Relaxed crystal structures

Sr2ZrGeO6 (I4/m), relaxed in r2SCAN:
{"group": "I4/m", "cell": {"a": 5.589, "c": 7.95}, "sites": [["Sr", "4d", 0, 0.5, 0.25], ["Zr", "2a", 0, 0, 0], ["Ge", "2b", 0, 0, 0.5], ["O", "4e", 0, 0, 0.2609], ["O", "8h", 0.2867, 0.2358, 0]]}

Sr4Zr2GeSiO12 (R-3), relaxed in r2SCAN:
{"group": "R-3", "cell": {"a": 5.547, "c": 27.173}, "sites": [["Sr", "6c", 0, 0, 0.1249], ["Sr", "6c", 0, 0, 0.3751], ["Zr", "6c", 0, 0, 0.2519], ["Si", "3a", 0, 0, 0], ["Ge", "3b", 0, 0, 0.5], ["O", "18f", 0.3086, 0.1625, 0.0382], ["O", "18f", 0.3195, 0.1711, 0.5404]]}

Sr3ZrSi2O9 (P-3m1), relaxed in r2SCAN:
{"group": "P-3m1", "cell": {"a": 5.379, "c": 6.639}, "sites": [["Sr", "1b", 0, 0, 0.5], ["Sr", "2d", "1/3", "2/3", 0.8184], ["Zr", "1a", 0, 0, 0], ["Si", "2d", "1/3", "2/3", 0.3398], ["O", "3f", 0.5, 0, 0.5], ["O", "6i", 0.1781, -0.1781, 0.1851]]}

Sr3MgZrO6 (R-3c), relaxed in r2SCAN:
{"group": "R-3c", "cell": {"a": 9.936, "c": 11.236}, "sites": [["Sr", "18e", 0.3559, 0, 0.25], ["Mg", "6a", 0, 0, 0.25], ["Zr", "6b", 0, 0, 0], ["O", "36f", 0.1757, 0.0239, 0.1154]]}

Sr6AlZr2Ge2TaO18 (I4/m), relaxed in r2SCAN:
{"group": "I4/m", "cell": {"a": 5.559, "c": 23.732}, "sites": [["Sr", "8g", 0, 0.5, 0.0813], ["Sr", "4d", 0, 0.5, 0.25], ["Ta", "2a", 0, 0, 0], ["Al", "2b", 0, 0, 0.5], ["Ge", "4e", 0, 0, 0.1669], ["Zr", "4e", 0, 0, 0.3353], ["O", "4e", 0, 0, 0.0839], ["O", "4e", 0, 0, 0.2467], ["O", "4e", 0, 0, 0.4212], ["O", "8h", 0.261, 0.2428, 0], ["O", "16i", 0.2105, 0.2647, 0.1655]]}

Sr6HfZr2Ge2SiO18 (P-3), relaxed in r2SCAN:
{"group": "P-3", "cell": {"a": 5.56, "c": 13.606}, "sites": [["Sr", "2c", 0, 0, 0.2519], ["Sr", "2d", "1/3", "2/3", 0.5836], ["Sr", "2d", "1/3", "2/3", 0.0849], ["Hf", "1a", 0, 0, 0], ["Zr", "2d", "1/3", "2/3", 0.3377], ["Ge", "2d", "1/3", "2/3", 0.8326], ["Si", "1b", 0, 0, 0.5], ["O", "6g", 0.347, 0.1527, 0.0874], ["O", "6g", 0.9859, 0.512, 0.2484], ["O", "6g", 0.3084, 0.1675, 0.5763]]}

Sr3ZrGe2O9 (P-3m1), relaxed in r2SCAN:
{"group": "P-3m1", "cell": {"a": 5.524, "c": 6.801}, "sites": [["Sr", "1b", 0, 0, 0.5], ["Sr", "2d", "1/3", "2/3", 0.8191], ["Zr", "1a", 0, 0, 0], ["Ge", "2d", "1/3", "2/3", 0.3376], ["O", "3f", 0.5, 0, 0.5], ["O", "6i", 0.1738, -0.1738, 0.1787]]}

Sr2ZrGeO6 (I4/m), relaxed in SCAN:
{"group": "I4/m", "cell": {"a": 5.58, "c": 7.949}, "sites": [["Sr", "4d", 0, 0.5, 0.25], ["Zr", "2a", 0, 0, 0], ["Ge", "2b", 0, 0, 0.5], ["O", "4e", 0, 0, 0.2608], ["O", "8h", 0.2888, 0.2336, 0]]}
